Relaxed structures from a DFT study of interstitial O near the interface of amorphous SiO2 on amorphous InGaZnO4

They can include metastable forms and reference structures, such as a clean host or a free molecule. Learned potentials proposed many of the starting structures, and made any amorphous part.

A periodic cell (Ga40In40O301Si70Zn40, charge +2, net moment 2 μB), relaxed in HSE06:
491
Lattice="11 11 0 -11 11 0 0 0 26.3236" pbc="T T T"
Si -1.65 10.024 0.057
Si 9.368 10.123 0.104
O -3.34 9.922 0.159
O 7.685 10.005 0.202
O -1.181 11.501 0.28
O 1.539 7.669 0.411
O -4.161 12.876 0.378
O 6.739 12.91 0.408
O 9.81 11.594 0.452
O -6.188 14.726 0.46
O 1.557 18.523 0.499
Zn -2.028 13.126 0.552
Zn 8.818 13.156 0.58
O 4.635 14.731 0.566
Zn 0.473 16.805 0.577
O -1.416 6.246 0.652
Ga -4.668 11.148 0.689
Ga 6.323 11.171 0.749
O 2.157 13.543 0.709
O 2.263 2.578 0.757
O -8.817 10.532 0.802
O 2.315 10.542 0.795
In -5.671 5.791 0.871
In 5.51 5.82 0.876
O -1.432 17.078 0.941
O -4.364 7.411 1.062
O 6.707 7.494 1.101
O -0.984 9.034 1.192
O -0.953 20.073 1.167
O 0.581 4.576 1.584
In -2.408 7.587 1.802
In -2.321 18.61 1.876
Ga 0.915 19.711 1.925
O 1.582 5.112 1.957
Ga 0.879 8.626 2.004
Zn -7.322 14.489 1.958
Zn 2.961 14.866 1.998
O -2.187 3.216 2.228
In -9.136 12.029 2.192
In 1.916 12.006 2.176
O -1.958 14.196 2.157
O 1.031 15.731 2.201
O -4.945 10.781 2.448
O 6.042 10.765 2.495
O 4.447 5.36 2.63
Zn -6.394 9.395 2.715
O 4.28 16.408 2.653
O -8.312 8.474 2.834
Zn 4.623 9.349 2.78
O 2.664 8.393 2.858
Ga -0.326 14.591 2.858
O -0.104 7.372 3.131
O 0.736 10.203 3.111
O -10.248 10.286 3.12
O -0.051 18.482 3.095
Ga -0.733 3.379 3.203
O 0.39 12.951 3.236
O -5.091 13.824 3.165
O 5.855 13.807 3.182
O 0.375 2.013 3.333
O -7.482 10.932 3.354
O 3.5 10.878 3.375
O -7.949 13.485 3.45
Zn -3.185 13.473 3.417
O 3.064 13.497 3.459
O -2.882 8.528 3.588
Zn 7.666 13.419 3.569
Zn 3.644 6.913 3.72
O 8.175 8.538 3.66
Zn 3.628 17.997 3.736
Zn -3.602 10.295 3.834
Ga 5.48 15.495 3.789
Zn 7.404 10.276 3.874
Ga -5.369 15.523 3.853
O -3.915 16.606 3.925
Zn 0.779 16.888 3.912
O -4.039 5.564 3.991
In -5.955 12.15 4.065
In 4.987 12.148 4.053
O -5.887 8.208 4.247
Ga 2.214 9.818 4.167
Ga -8.758 9.856 4.163
O -2.473 11.837 4.23
O 5.117 8.148 4.28
O 8.56 11.815 4.256
Zn 0.595 5.989 4.376
O -0.638 15.488 4.503
O -0.728 4.536 4.579
In -0.378 11.629 4.643
In -0.362 0.551 4.706
Zn -4.194 7.397 4.798
In -1.143 8.218 4.761
In -1.059 19.135 4.805
O 2.416 6.04 4.9
Zn 6.848 7.386 4.871
O 2.405 17.131 4.933
Ga -8.445 13.19 5.218
Ga 2.548 13.191 5.209
O -4.843 10.833 5.271
O 6.141 10.842 5.279
O -9.268 11.549 5.4
O 1.715 11.551 5.4
In -2.567 15.921 5.402
O -3.733 14.159 5.544
O 4.721 15.539 5.463
O -6.232 15.584 5.47
In -2.831 4.957 5.625
O 7.246 14.066 5.561
O -8.36 9.002 5.708
O 2.616 9.005 5.726
O -0.479 9.847 5.708
O -2.437 6.981 5.825
O -0.392 20.78 5.756
O -6.744 12.877 5.908
O 4.251 12.869 5.942
O -2.417 17.94 5.852
Zn -5.978 9.278 5.994
Zn 5.041 9.274 6.012
O 0.189 7.041 6.098
O 0.186 17.972 6.109
O -0.903 1.834 6.323
O 1.843 3.558 6.258
Ga 3.146 4.969 6.302
O -0.904 12.855 6.304
O 1.866 14.554 6.283
Ga 3.129 15.986 6.29
In 7.929 12.215 6.405
In -3.071 12.266 6.36
Zn -0.125 14.643 6.364
Zn -0.148 3.614 6.502
Ga 1.88 18.525 6.524
Ga 1.882 7.576 6.609
Ga 5.564 14.435 6.744
Ga -5.363 14.521 6.761
O -4.785 7.932 6.98
O 6.233 7.94 6.989
O -1.541 4.809 7.312
In -8.999 10.466 7.268
In 1.984 10.497 7.271
O -1.548 15.768 7.296
O -2.846 10.512 7.435
O 8.219 10.462 7.428
O 2.963 6.373 7.456
Ga -0.99 6.642 7.532
O 3 17.382 7.451
Ga -0.982 17.602 7.529
O -4.343 4.855 7.556
Zn -0.985 9.85 7.6
O -6.765 10.142 7.58
O 4.218 10.12 7.596
O -4.878 12.834 7.599
O 6.12 12.784 7.638
Zn -0.925 20.762 7.639
Ga 4.49 11.928 7.712
Ga -6.503 11.961 7.676
O -4.405 15.9 7.676
Ga 7.533 8.834 7.923
Ga -3.493 8.856 7.901
O -7.026 14.892 7.898
O 4.003 14.884 7.927
O -8.276 12.268 8.137
O 1.567 8.625 8.206
O 2.726 12.263 8.177
O 1.558 19.604 8.169
O -1.79 8.138 8.25
O -1.784 19.089 8.289
Zn -0.669 1.604 8.402
Zn -5.319 6.635 8.402
Zn 5.715 6.618 8.423
Zn -0.654 12.656 8.362
O -2.528 13.228 8.44
Ga 2.378 3.014 8.467
O -10.68 10.964 8.473
O 0.298 10.98 8.454
O 8.474 13.211 8.461
Ga 2.386 14.02 8.477
Ga -3.047 15.027 8.627
O 0.528 3.261 8.707
Ga -3.081 3.99 8.662
O 0.549 14.248 8.747
O 0.364 6.159 8.778
O 0.374 17.137 8.789
In 2.29 6.958 9.439
Ga -4.208 12.491 9.404
Ga 6.762 12.472 9.449
In 2.277 17.97 9.41
O -6.669 7.643 9.512
O 4.341 7.625 9.51
O -4.158 9.128 9.61
O 6.849 9.147 9.619
Ga -0.237 4.683 9.664
O -5.993 11.721 9.669
O 4.991 11.698 9.708
Ga -0.223 15.668 9.68
In -6.254 9.62 9.751
In 4.743 9.597 9.78
Zn -6.19 15.074 9.85
O -2.07 4.892 9.926
O -4.395 14.306 9.929
O 6.586 14.305 9.926
Zn 4.789 15.077 9.875
O -2.055 15.9 9.931
Zn 0.899 9.65 10.026
Zn 0.912 20.658 10.036
O -7.91 14.006 10.249
O 3.092 14.007 10.27
O -4.719 6.12 10.394
O -4.698 17.145 10.435
O 3.499 5.54 10.581
O 3.479 16.552 10.575
O -8.152 10.129 10.755
O 2.833 10.118 10.769
O -3.356 11.726 10.828
In -2.672 9.709 10.931
O -0.713 10.365 10.868
O 10.288 10.367 10.873
O 7.646 11.723 10.854
In 8.336 9.691 10.955
In -7.861 12.122 11.037
In 3.121 12.115 11.045
O 1.373 7.986 11.098
O 1.382 18.997 11.1
Ga -3.083 5.837 11.22
Ga -3.063 16.842 11.232
O 0.528 4.968 11.316
Ga -6.228 6.731 11.313
Ga 4.786 6.721 11.338
O 0.524 15.971 11.339
O -1.238 2.503 11.447
O -1.244 13.504 11.446
Zn 2.358 4.274 11.537
Zn 2.351 15.281 11.545
O -2.034 7.263 11.679
O -2.029 18.285 11.687
In -3.269 13.636 11.837
Ga -0.42 0.898 11.896
Ga -0.425 11.901 11.888
In 7.742 13.626 11.87
O 1.278 1.597 12.009
O 1.271 12.594 12.02
O -6.243 8.491 12.051
O 4.757 8.494 12.051
O -5.292 13.497 12.347
O 5.711 13.495 12.349
In 0.124 6.906 12.364
In 0.129 17.911 12.365
Zn -0.433 3.837 12.623
O -3.416 4.624 12.565
Zn -0.456 14.841 12.628
O -3.403 15.623 12.572
In -8.296 8.907 12.753
In 2.696 8.909 12.754
O -3.422 9.491 12.842
O 7.579 9.492 12.866
O 4.578 5.712 13.077
O -7.391 12.136 13.089
O 3.602 12.141 13.097
O 4.575 16.715 13.062
O 2.201 6.856 13.381
O -1.077 11.039 13.445
O 2.201 17.859 13.392
O 2.467 4.172 13.463
Zn -2.491 7.894 13.543
Ga -5.239 9.193 13.531
Ga 5.756 9.197 13.54
O 9.926 11.039 13.452
Si -5.875 12.541 13.548
O 2.47 15.174 13.471
Si 5.118 12.545 13.551
Zn -2.488 18.893 13.563
O -0.746 5.492 13.66
O -0.599 8.382 13.706
O -5.067 11.135 13.664
O 5.928 11.139 13.674
O -0.776 16.504 13.651
O -0.593 19.383 13.716
O -9.628 10.129 13.752
O 1.365 10.124 13.758
Zn -3.092 11.19 13.85
Si 3.129 5.623 13.9
Zn 7.905 11.183 13.881
In -5.025 15.228 13.906
In 5.96 15.237 13.903
Si 3.134 16.626 13.901
In 1.917 2.07 14.021
O -2.767 13.101 14.026
In 1.909 13.078 14.031
O 8.238 13.098 14.032
O -0.132 2.686 14.149
Si -0.162 9.869 14.165
O -0.139 13.695 14.154
Si -0.154 20.87 14.169
O -4.343 7.755 14.402
O 6.646 7.757 14.413
O -6.905 9.214 14.513
O 4.083 9.217 14.511
O -5.861 13.546 14.782
O 5.128 13.555 14.781
Si -1.515 2.555 14.991
Si -1.525 13.556 14.991
Si -1.224 5.46 15.204
Si -1.238 16.461 15.199
O -2.331 6.649 15.406
O -2.343 17.65 15.418
O -4.62 5.305 15.531
O 3.431 5.643 15.484
O -4.633 16.305 15.535
O 3.462 16.639 15.48
O -1.885 4.032 15.552
Si -3.977 6.734 15.624
O -1.898 15.033 15.551
Si -3.992 17.734 15.634
O -0.622 10.019 15.728
O -0.607 21.022 15.734
O -8.884 13.008 15.986
O 2.085 13 16.002
O 0.047 5.711 16.147
Si -6.923 9.691 16.08
Si 4.062 9.687 16.079
O 0.051 16.711 16.118
O -1.25 1.553 16.223
O -1.258 12.55 16.221
O -5.603 10.599 16.273
O 5.395 10.578 16.274
O -3.094 10.793 16.436
O 7.911 10.795 16.413
O -8.232 10.515 16.501
O 2.754 10.511 16.505
Si -1.485 11.014 16.66
Si 9.522 11.016 16.657
Si 3.602 5.117 17.012
O -4.317 7.408 17.045
Si 3.616 16.125 17.015
O 6.662 7.402 17.056
O 4.229 8.448 17.083
O -6.747 8.458 17.089
Si -8.514 11.991 17.145
O -6.6 14.739 17.063
O 4.395 14.736 17.09
Si -4.476 11.194 17.239
Si 6.527 11.186 17.224
Si 2.467 11.983 17.159
O -4.682 12.787 17.408
O 6.311 12.778 17.387
O 2.104 4.95 17.624
Si 0.601 5.538 17.64
O 2.111 15.995 17.612
Si 0.595 16.543 17.615
Si -5.709 7.501 17.868
Si 5.266 7.5 17.873
Si -6.034 13.53 17.941
Si 4.963 13.511 17.944
O 4.46 6.113 17.964
O -7.203 12.417 18.014
O 3.79 12.402 18.009
O 4.487 17.115 17.959
O -1.094 10.777 18.195
O 9.903 10.787 18.196
O -9.718 11.887 18.215
O 0.621 7.025 18.283
O 1.278 11.882 18.251
O 0.556 18.027 18.268
O -0.396 4.597 18.509
O -0.38 15.559 18.456
O -4.501 10.525 18.71
O 6.525 10.521 18.696
Si -0.067 0.716 19.047
Si -0.087 11.71 19.064
O -0.862 2.103 19.271
O -5.238 8.076 19.316
O 5.734 8.091 19.316
O -0.899 13.091 19.281
O 5.36 14.042 19.43
O -5.648 14.111 19.411
O 2.646 8.183 19.588
O 2.592 19.163 19.561
Si 1.228 7.414 19.711
Si -0.631 14.606 19.73
Si 1.161 18.415 19.698
Si -0.663 3.613 19.757
Si -5.096 9.6 19.884
Si 5.906 9.617 19.873
O -6.615 9.966 20.328
O 4.397 10.022 20.318
O 3.119 15.002 20.387
O 3.094 3.893 20.483
O 1.488 6.063 20.545
O 0.224 8.393 20.512
O -10.73 11.05 20.467
O 0.221 11.034 20.491
O 1.382 17.059 20.534
O 0.178 19.414 20.501
O -1.948 4.086 20.65
O 0.668 14.552 20.674
Si -6.311 14.845 20.666
Si 4.686 14.808 20.66
O -1.847 15.176 20.659
O 0.598 3.619 20.754
O 5.15 5.39 20.848
Si -7.66 8.848 20.828
Si 3.37 8.902 20.85
O 5.261 16.311 20.863
Si 1.799 4.598 21.106
Si 1.798 15.604 21.06
O -4.215 9.771 21.221
O 6.781 9.776 21.214
Si 0.631 9.734 21.335
Si 0.627 20.742 21.324
O -6.973 7.644 21.685
O 4.086 7.743 21.747
O -8.798 9.612 21.685
O 2.212 9.658 21.687
Si -5.989 6.412 22.012
Si 5.018 6.46 22.044
O -5.966 14.038 22.021
O 4.888 13.967 22.029
Si -2.258 3.901 22.22
Si -2.117 15.007 22.24
O 6.524 6.928 22.341
O -4.518 7.003 22.278
O -3.375 14.041 22.469
O 7.462 13.975 22.477
O 1.958 4.777 22.704
O -0.133 9.752 22.744
Si -4.208 10.346 22.747
Si 6.786 10.35 22.741
O 1.974 15.757 22.652
O -0.141 20.832 22.723
O -2.057 7.954 22.804
O -4.83 11.836 22.809
O -2.08 19.068 22.847
O 6.037 11.779 22.865
Si -4.794 13.429 22.932
O -0.96 3.297 22.972
O -2.563 5.341 22.972
Si 6.045 13.376 22.976
O -0.787 14.469 22.975
O -2.416 16.435 23.014
Si -3.183 6.854 23.119
O -2.632 10.518 23.132
O 8.356 10.634 23.076
Si -3.13 17.904 23.187
O 4.409 16.621 23.324
O 4.393 5.674 23.353
Si -1.534 9.381 23.399
Si 9.458 9.506 23.4
O 6.17 9.304 23.781
O -4.929 9.377 23.794
Si 2.953 5.152 23.897
Si 2.942 16.138 23.866
Si -0.442 3.527 24.485
O 5.766 13.841 24.511
O -5.08 13.874 24.466
Si -0.367 14.471 24.539
O 2.353 6.455 24.722
O -3.525 6.91 24.713
O 2.369 17.444 24.657
O 3.019 3.823 24.834
O -0.232 5.123 24.762
O 0.805 13.392 24.775
O 2.983 14.809 24.806
O -3.417 17.929 24.793
O 0.784 2.55 24.856
O -1.28 9.243 24.995
O 2.943 9.184 25.025
O -1.281 20.475 24.989
O -8.166 9.165 25.07
O -8.004 12.022 25.102
O 3.094 12.032 25.082
O -0.042 15.963 25.14
O -1.785 14.198 25.31
Si 2.297 2.479 25.448
O -1.762 3.271 25.419
Si 2.299 13.443 25.414
In -2.428 5.271 25.503
In -4.842 8.447 25.573
In 6.262 8.503 25.615
In -2.214 16.313 25.558
Si 2.838 7.699 25.68
Si 2.74 18.647 25.675
Si 3.28 10.584 25.84
Zn 0.211 6.534 25.945
Si -7.813 10.565 25.861
Si -4.865 14.197 26.017
Si 5.924 14.193 26.076
O -6.713 7.325 26.169
O 4.338 7.318 26.207
O 4.884 10.36 26.247
O -4.17 4.548 26.284
O -6.204 10.374 26.289
O -4.009 15.568 26.278

A periodic cell (Ga40In40O301Si70Zn40, charge +1, net moment 1 μB), relaxed in HSE06:
491
Lattice="11 11 0 -11 11 0 0 0 26.3236" pbc="T T T"
Zn 0.309 6.151 0.04
Si -1.67 10.036 0.086
Si 9.34 10.111 0.091
O -3.364 9.934 0.172
O 7.654 9.999 0.183
O -1.214 11.508 0.37
O 9.779 11.585 0.415
O -4.212 12.882 0.39
O 6.697 12.902 0.398
O 1.556 7.559 0.483
O -6.243 14.753 0.505
O 1.552 18.509 0.506
Zn -2.075 13.136 0.568
Zn 8.788 13.146 0.582
O 4.617 14.744 0.564
Zn 0.463 16.799 0.58
O 2.229 2.548 0.733
Ga -4.697 11.15 0.702
Ga 6.29 11.163 0.736
O 2.152 13.517 0.71
O -1.482 6.137 0.792
O -8.85 10.498 0.808
O 2.234 10.497 0.804
In -5.657 5.794 0.888
In 5.498 5.823 0.902
O -1.44 17.068 0.953
O -4.376 7.431 1.084
O 6.71 7.488 1.105
O -1.001 9.014 1.186
O -0.972 20.074 1.16
O 0.563 4.578 1.739
In -2.42 7.581 1.839
Zn 3.435 3.678 1.931
In -2.32 18.608 1.886
Ga 0.921 19.727 1.914
Ga 0.903 8.638 1.993
Zn 2.976 14.862 1.988
O -2.167 3.203 2.204
In -9.134 12.032 2.192
In 1.904 11.998 2.183
O -1.944 14.212 2.165
O 1.044 15.732 2.197
O 1.601 4.919 2.463
O -4.947 10.779 2.463
O 6.042 10.772 2.489
O 4.451 5.389 2.663
Zn -6.391 9.39 2.728
O 4.297 16.411 2.665
O -8.309 8.47 2.838
Zn 4.62 9.365 2.768
O 2.696 8.421 2.863
Ga -0.31 14.595 2.864
Ga -0.59 3.527 2.965
O -0.058 7.393 3.128
O 0.74 10.207 3.123
O -10.257 10.282 3.118
O -0.054 18.491 3.088
O -5.026 13.825 3.188
O 5.897 13.821 3.196
O 0.367 2.032 3.287
O -7.488 10.93 3.343
O 0.404 12.962 3.264
O 3.499 10.906 3.358
O -7.895 13.489 3.43
Zn -3.147 13.468 3.435
O 3.076 13.51 3.451
O -2.864 8.531 3.626
Zn 7.729 13.434 3.552
Zn 3.671 6.938 3.724
O 8.178 8.548 3.663
Zn 3.641 17.997 3.744
Zn -3.599 10.293 3.847
Ga -5.363 15.511 3.844
Ga 5.511 15.507 3.797
Zn 7.392 10.28 3.878
O -3.915 16.612 3.934
Zn 0.787 16.905 3.904
O -4.014 5.592 3.965
In -5.964 12.175 4.032
In 4.997 12.171 4.042
Ga 2.23 9.833 4.172
Ga -8.767 9.863 4.155
O -2.455 11.83 4.241
Zn 0.698 5.949 4.277
O -5.878 8.21 4.261
O 5.142 8.176 4.275
O 8.543 11.813 4.274
O -0.7 4.527 4.514
O -0.626 15.502 4.505
In -0.368 0.61 4.668
In -0.367 11.619 4.655
In -1.093 8.196 4.763
In -1.048 19.17 4.8
Zn -4.181 7.394 4.854
Zn 6.856 7.394 4.872
O 2.407 17.139 4.936
O 2.47 6.159 4.999
Ga -8.437 13.215 5.188
Ga 2.548 13.197 5.197
O -4.842 10.863 5.266
O 6.13 10.858 5.278
O -9.271 11.578 5.383
O 1.725 11.555 5.402
In -2.555 15.936 5.396
In -2.683 4.939 5.477
O -6.219 15.576 5.471
O 4.738 15.566 5.465
O 7.27 14.118 5.578
O -3.705 14.171 5.582
O -8.377 9.022 5.707
O 2.65 9.024 5.73
O -0.453 9.836 5.718
O -0.412 20.833 5.74
O -2.4 6.961 5.829
O -6.743 12.88 5.9
O 4.248 12.88 5.929
O -2.401 17.956 5.852
Zn -5.96 9.303 5.983
Zn 5.036 9.286 6.001
O 0.215 7.012 6.082
O 0.19 18.008 6.11
O 1.857 3.59 6.221
O -0.897 1.852 6.321
Ga 3.18 4.976 6.334
O -0.894 12.857 6.31
O 1.867 14.56 6.274
Ga 3.134 15.988 6.289
Zn -0.129 3.629 6.42
In 7.93 12.239 6.395
In -3.066 12.263 6.362
Zn -0.122 14.648 6.364
Ga 1.887 18.537 6.526
Ga 1.93 7.538 6.556
Ga 5.602 14.489 6.749
Ga -5.34 14.521 6.755
O -4.766 7.943 6.959
O 6.23 7.944 6.984
In -9.016 10.488 7.248
O -1.539 4.792 7.289
In 1.995 10.488 7.269
O -1.543 15.783 7.299
O -2.825 10.511 7.435
O 8.189 10.489 7.444
O 2.996 17.387 7.449
O 3.013 6.378 7.496
Ga -0.98 6.634 7.501
Ga -0.984 17.625 7.52
O -4.38 4.891 7.623
Zn -0.962 9.834 7.602
O 4.239 10.138 7.598
O -6.762 10.15 7.567
O -4.874 12.833 7.602
O 6.123 12.818 7.625
Zn -0.949 20.806 7.618
Ga -6.505 11.97 7.652
Ga 4.496 11.954 7.681
O -4.412 15.906 7.695
Ga 7.527 8.842 7.916
Ga -3.474 8.854 7.891
O -7.019 14.882 7.903
O 3.997 14.892 7.918
O -8.272 12.269 8.144
O -1.778 8.128 8.246
O 1.578 8.617 8.183
O 2.732 12.265 8.177
O 1.581 19.623 8.18
O -1.781 19.117 8.281
Zn -0.654 1.637 8.376
Zn -5.298 6.621 8.389
Zn 5.692 6.628 8.414
Zn -0.647 12.655 8.358
O -2.523 13.23 8.445
Ga 2.391 3.014 8.488
O -10.686 10.979 8.464
O 0.309 10.981 8.459
O 8.478 13.224 8.455
Ga 2.39 14.022 8.47
Ga -3.062 4.014 8.632
Ga -3.04 15.029 8.622
O 0.55 3.265 8.716
O 0.553 14.256 8.741
O 0.366 6.163 8.771
O 0.371 17.158 8.787
In 2.289 6.972 9.43
Ga -4.209 12.489 9.404
Ga 6.78 12.484 9.43
In 2.291 17.974 9.406
O -6.646 7.638 9.498
O 4.348 7.641 9.528
O -4.153 9.13 9.595
O 6.848 9.137 9.617
Ga -0.224 4.689 9.656
In -6.254 9.62 9.716
O -5.989 11.719 9.669
O 5.007 11.716 9.698
Ga -0.219 15.681 9.667
In 4.749 9.617 9.754
Zn -6.176 15.09 9.848
O -2.057 4.891 9.922
O -4.387 14.304 9.934
O 6.605 14.309 9.932
Zn 4.807 15.083 9.853
O -2.051 15.895 9.934
Zn 0.91 9.652 10.012
Zn 0.921 20.651 10.009
O -7.888 14.007 10.263
O 3.102 14.015 10.263
O -4.703 6.129 10.416
O -4.702 17.136 10.441
O 3.499 5.549 10.58
O 3.49 16.56 10.573
O -8.143 10.123 10.751
O 2.844 10.123 10.762
O -3.352 11.724 10.83
O 7.656 11.724 10.843
In -2.667 9.705 10.913
In 8.344 9.693 10.931
O -0.708 10.356 10.865
O 10.3 10.354 10.867
In -7.841 12.115 11.034
In 3.138 12.121 11.028
O 1.379 7.994 11.1
O 1.389 18.994 11.098
Ga -3.068 5.833 11.22
Ga -3.064 16.838 11.229
O 0.534 4.969 11.316
Ga -6.215 6.733 11.313
Ga 4.785 6.731 11.333
O 0.53 15.969 11.331
O -1.226 2.498 11.444
O -1.236 13.498 11.446
Zn 2.367 4.28 11.536
Zn 2.362 15.288 11.537
O -2.018 7.259 11.68
O -2.022 18.274 11.685
In -3.262 13.641 11.828
In 7.749 13.637 11.842
Ga -0.408 0.891 11.879
Ga -0.416 11.893 11.878
O 1.29 1.585 12.005
O 1.28 12.585 12.011
O -6.245 8.483 12.059
O 4.755 8.492 12.067
In 0.131 6.903 12.36
O -5.281 13.493 12.354
O 5.726 13.495 12.355
In 0.133 17.905 12.357
Zn -0.428 3.834 12.619
O -3.396 4.623 12.57
Zn -0.441 14.834 12.622
O -3.398 15.622 12.575
In -8.296 8.904 12.742
In 2.7 8.912 12.747
O -3.424 9.483 12.824
O 7.579 9.488 12.842
O 4.579 5.71 13.08
O -7.382 12.131 13.092
O 3.614 12.139 13.086
O 4.58 16.708 13.068
O 2.202 6.855 13.384
O -1.069 11.034 13.438
O 9.937 11.035 13.44
O 2.203 17.854 13.389
O 2.469 4.17 13.464
Zn -2.486 7.895 13.536
Ga -5.239 9.19 13.53
Ga 5.759 9.197 13.541
O 2.472 15.17 13.465
Si -5.868 12.537 13.554
Si 5.127 12.542 13.551
Zn -2.486 18.895 13.55
O -0.74 5.488 13.66
O -0.594 8.377 13.708
O -5.061 11.129 13.67
O 5.935 11.135 13.677
O -0.763 16.495 13.65
O -0.591 19.377 13.71
O -9.623 10.119 13.758
O 1.371 10.12 13.765
Zn -3.085 11.188 13.805
Zn 7.915 11.188 13.822
Si 3.13 5.622 13.901
In -5.025 15.226 13.902
In 5.97 15.23 13.896
Si 3.136 16.621 13.899
In 1.921 2.066 14.013
O -2.762 13.092 14.017
In 1.917 13.07 14.017
O 8.243 13.094 14.021
O -0.127 2.682 14.148
Si -0.158 9.864 14.164
O -0.133 13.686 14.152
Si -0.152 20.865 14.163
O -4.331 7.764 14.41
O 6.662 7.767 14.418
O -6.904 9.213 14.517
O 4.088 9.218 14.519
O -5.856 13.543 14.787
O 5.133 13.551 14.783
Si -1.513 2.546 14.984
Si -1.521 13.545 14.984
Si -1.223 5.451 15.201
Si -1.234 16.45 15.194
O -2.328 6.639 15.411
O -2.337 17.641 15.418
O -1.885 4.022 15.547
O -4.624 5.307 15.524
O 3.427 5.641 15.488
O -1.897 15.023 15.543
O -4.634 16.309 15.529
O 3.449 16.638 15.482
Si -3.974 6.731 15.625
Si -3.983 17.733 15.632
O -0.629 10.013 15.724
O -0.619 21.014 15.725
O -8.881 13.001 15.98
O 2.099 12.994 15.988
O 0.048 5.698 16.147
Si -6.924 9.689 16.082
Si 4.066 9.687 16.085
O 0.05 16.693 16.124
O -1.254 1.542 16.217
O -1.261 12.541 16.217
O -5.608 10.601 16.28
O 5.392 10.587 16.284
O 7.909 10.784 16.447
O -8.236 10.508 16.51
O 2.755 10.505 16.516
O -3.096 10.783 16.462
Si -1.488 11.006 16.661
Si 9.518 11.007 16.657
Si 3.601 5.118 17.015
O -4.317 7.399 17.049
Si 3.61 16.123 17.014
O 6.67 7.397 17.058
O 4.237 8.448 17.09
O -6.746 8.456 17.092
Si -8.516 11.988 17.145
O -6.604 14.737 17.069
O 4.393 14.736 17.082
Si -4.481 11.192 17.248
Si 6.523 11.188 17.239
Si 2.471 11.984 17.153
O -4.683 12.787 17.414
O 6.314 12.781 17.397
O 2.104 4.957 17.632
Si 0.594 5.528 17.642
O 2.108 15.986 17.621
Si 0.589 16.529 17.622
Si -5.71 7.497 17.87
Si 5.274 7.496 17.874
Si -6.037 13.527 17.944
Si 4.962 13.516 17.942
O 4.465 6.111 17.964
O -7.205 12.414 18.014
O 3.791 12.405 18.009
O 4.482 17.112 17.959
O -1.08 10.765 18.192
O 9.92 10.772 18.192
O -9.718 11.902 18.218
O 1.279 11.899 18.24
O 0.593 7.015 18.288
O 0.548 18.013 18.273
O -0.398 4.576 18.503
O -0.387 15.549 18.467
O -4.52 10.528 18.722
O 6.5 10.528 18.714
Si -0.068 0.712 19.047
Si -0.079 11.706 19.058
O -0.883 2.088 19.273
O -5.244 8.073 19.319
O 5.739 8.084 19.319
O -0.906 13.078 19.28
O -5.656 14.1 19.418
O 5.351 14.059 19.424
O 2.622 8.154 19.597
O 2.584 19.134 19.576
Si 1.194 7.403 19.719
Si -0.642 14.59 19.739
Si 1.145 18.402 19.706
Si -0.667 3.598 19.757
Si -5.116 9.597 19.89
Si 5.889 9.609 19.883
O -6.639 9.953 20.325
O 4.373 9.994 20.322
O 3.112 15.017 20.397
O 3.094 3.929 20.474
O 0.197 8.396 20.512
O -10.725 11.046 20.467
O 0.245 11.034 20.482
O 0.163 19.413 20.495
O 1.429 6.051 20.558
O 1.345 17.048 20.551
O 0.606 3.584 20.737
O -1.941 4.09 20.655
O 0.659 14.536 20.68
Si -6.315 14.842 20.67
Si 4.681 14.82 20.66
O -1.867 15.143 20.666
Si -7.672 8.829 20.84
O 5.183 5.376 20.851
Si 3.351 8.871 20.857
O 5.262 16.319 20.869
Si 1.781 4.59 21.108
Si 1.781 15.596 21.071
O -4.247 9.774 21.232
O 6.757 9.77 21.227
Si 0.621 9.731 21.338
Si 0.616 20.735 21.325
O -6.975 7.638 21.704
O 4.069 7.709 21.747
O -8.812 9.592 21.694
O 2.199 9.628 21.699
Si -5.994 6.402 22.036
O -5.998 14.026 22.026
O 4.889 13.969 22.02
Si 5.01 6.435 22.053
Si -2.248 3.925 22.229
Si -2.144 14.987 22.248
O -4.528 6.988 22.329
O 6.501 6.933 22.371
O -3.414 14.038 22.492
O 7.461 14.012 22.492
O 1.935 4.76 22.704
O -0.15 9.779 22.738
O 1.951 15.743 22.663
O -0.157 20.823 22.72
O -2.082 7.995 22.815
Si -4.224 10.356 22.757
Si 6.772 10.353 22.75
O -4.872 11.835 22.835
O -2.095 19.056 22.836
O 6.047 11.795 22.858
O -0.945 3.324 22.971
O -2.529 5.371 22.974
Si -4.835 13.429 22.959
Si 6.047 13.392 22.977
O -0.815 14.445 22.983
O -2.432 16.424 23.001
Si -3.174 6.869 23.149
O -2.646 10.559 23.105
O 8.346 10.623 23.075
Si -3.138 17.89 23.192
O 4.378 5.628 23.341
O 4.39 16.593 23.328
Si -1.551 9.423 23.405
Si 9.442 9.491 23.397
O 6.143 9.326 23.801
O -4.917 9.374 23.811
Si 2.941 5.103 23.899
Si 2.929 16.101 23.877
Si -0.467 3.478 24.509
O 5.738 13.847 24.505
O -5.136 13.881 24.489
Si -0.399 14.454 24.549
O -3.496 6.914 24.747
O 2.363 17.398 24.686
O 0.748 2.474 24.842
O 3.002 3.749 24.799
O 2.366 6.378 24.76
O 0.767 13.369 24.791
O 2.964 14.753 24.792
O -3.418 17.918 24.798
O -0.217 5.048 24.888
O -1.306 9.328 24.994
O -1.304 20.445 24.984
O -8.176 9.131 25.072
O 2.886 9.123 25.06
O -8.031 11.971 25.096
O 3.037 11.974 25.09
O -0.07 15.944 25.148
O -1.821 14.186 25.314
Si 2.264 2.426 25.431
O -1.831 3.221 25.374
Si 2.267 13.402 25.416
In -2.407 5.263 25.532
In -4.836 8.45 25.594
In 6.24 8.483 25.619
In -2.242 16.297 25.585
Si 2.809 7.63 25.71
Si 2.739 18.617 25.686
Si -7.836 10.528 25.872
Si 3.221 10.53 25.86
Si -4.934 14.205 26.048
Si 5.904 14.198 26.071
O -6.712 7.307 26.17
O 4.338 7.3 26.209
O -4.185 4.55 26.268
O 4.826 10.33 26.282
O -6.228 10.352 26.311
O -4.045 15.559 26.294
